Relaxed structures: Zn0.1875Cd0.8125Se/Zn0.5Cd0.5Se on Zn0.125Cd0.875Se(001)

Each layer is strained to the substrate's lattice, and an alloy is one quasirandom cell.

Bulk Zn0.5Cd0.5Se, strained in its (001) plane (8 Cd, 16 Se and 8 Zn atoms), relaxed in r2SCAN+rVV10:
32
Lattice="8.5659 0 0 0 8.5659 0 0 0 11.241" pbc="T T T"
Zn 0.04 0.039 0.778
Cd 4.235 0.049 0.777
Cd 0.051 4.236 0.762
Cd 4.233 4.234 0.769
Se 6.539 0.124 2.116
Se 2.018 0.006 2.248
Se 6.426 4.163 2.242
Se 2.14 4.287 2.381
Zn 2.098 2.104 3.588
Zn 6.474 2.101 3.571
Zn 2.093 6.473 3.595
Cd 6.466 6.466 3.573
Se 4.287 2.02 4.791
Se 0.001 2.143 4.924
Se 4.167 6.537 4.914
Se 0.115 6.422 5.042
Zn 4.25 0.037 6.237
Zn 0.035 0.036 6.25
Zn 0.035 4.245 6.271
Cd 4.238 4.237 6.258
Se 6.425 0.004 7.461
Se 2.142 0.117 7.581
Se 6.538 4.288 7.594
Se 2.016 4.165 7.721
Zn 2.095 2.089 9.055
Cd 6.47 2.098 9.076
Cd 2.102 6.471 9.058
Cd 6.477 6.478 9.071
Se 4.16 2.14 10.399
Se 0.126 2.013 10.539
Se 4.287 6.425 10.541
Se 0.009 6.543 10.675

A superlattice of the two layers (32 Cd, 48 Se and 16 Zn atoms), relaxed in r2SCAN:
96
Lattice="8.5659 0 0 0 8.5659 0 0 0 34.8076" pbc="T T T"
Cd 0.014 4.263 0.729
Cd 4.265 4.254 0.741
Zn 0.025 0.027 0.773
Cd 4.274 0.024 0.808
Se 2.015 0.026 2.215
Se 6.564 0.007 2.174
Se 2.128 4.272 2.292
Se 6.435 4.284 2.253
Cd 2.066 2.127 3.814
Cd 6.513 2.124 3.772
Cd 2.064 6.452 3.774
Cd 6.511 6.451 3.764
Se 4.301 2.14 5.212
Se 4.291 6.437 5.195
Se 0.001 6.43 5.438
Se 8.559 2.15 5.454
Zn 0.003 0.003 6.733
Cd 4.291 0.001 6.733
Zn 0.004 4.294 6.745
Cd 4.292 4.293 6.735
Se 2.033 0.004 8.116
Se 6.544 0.004 8.121
Se 2.028 4.287 8.143
Se 6.551 4.288 8.147
Cd 2.078 2.131 9.681
Cd 6.499 2.132 9.682
Cd 2.078 6.442 9.678
Cd 6.497 6.443 9.678
Se 4.288 2.159 11.134
Se 4.289 6.415 11.126
Se 0.005 2.037 11.32
Se 0.003 6.536 11.311
Cd 4.291 0.001 12.66
Cd 0 4.291 12.716
Cd 4.293 4.291 12.702
Zn 0.001 8.565 12.705
Se 2.043 8.552 14.081
Se 6.532 8.561 14.098
Se 2.145 4.303 14.241
Se 6.431 4.293 14.258
Cd 2.104 2.091 15.672
Cd 6.477 2.091 15.714
Cd 2.101 6.483 15.733
Cd 6.471 6.482 15.739
Se 4.272 2.121 17.169
Se 4.283 6.442 17.222
Se 0.028 2.027 17.3
Se 0.005 6.544 17.35
Zn 0.025 0.025 18.73
Cd 0.028 4.266 18.732
Cd 4.248 4.259 18.715
Cd 4.252 0.02 18.756
Se 6.548 0.095 20.101
Se 6.417 4.174 20.224
Se 2.012 8.563 20.189
Se 2.142 4.289 20.316
Zn 2.094 2.102 21.526
Zn 6.472 2.095 21.523
Zn 2.09 6.469 21.546
Cd 6.461 6.456 21.57
Se 4.279 2.012 22.738
Se 0.003 2.137 22.874
Se 4.149 6.533 22.883
Se 0.124 6.419 23.009
Zn 0.033 0.035 24.212
Zn 4.242 0.036 24.195
Zn 0.033 4.237 24.227
Cd 4.226 4.224 24.211
Se 6.418 0 25.416
Se 2.139 0.117 25.542
Se 6.531 4.281 25.54
Se 2.009 4.158 25.677
Zn 2.09 2.089 27.013
Cd 6.462 2.097 27.026
Cd 2.099 6.465 27.01
Cd 6.467 6.469 27.022
Se 4.154 2.15 28.349
Se 0.119 2.004 28.482
Se 4.28 6.405 28.495
Se 0.002 6.54 28.621
Cd 4.227 0.045 29.94
Cd 0.045 4.227 29.936
Zn 0.04 0.034 29.964
Cd 4.217 4.225 29.988
Se 6.522 0.133 31.28
Se 2.032 0.006 31.426
Se 6.436 4.147 31.428
Se 2.105 4.278 31.583
Cd 6.458 6.47 32.718
Zn 2.097 2.091 32.789
Zn 6.471 2.087 32.763
Zn 2.091 6.478 32.778
Se 4.289 2.11 33.994
Se 8.561 2.019 34.119
Se 4.177 6.447 34.075
Se 0.091 6.553 34.197
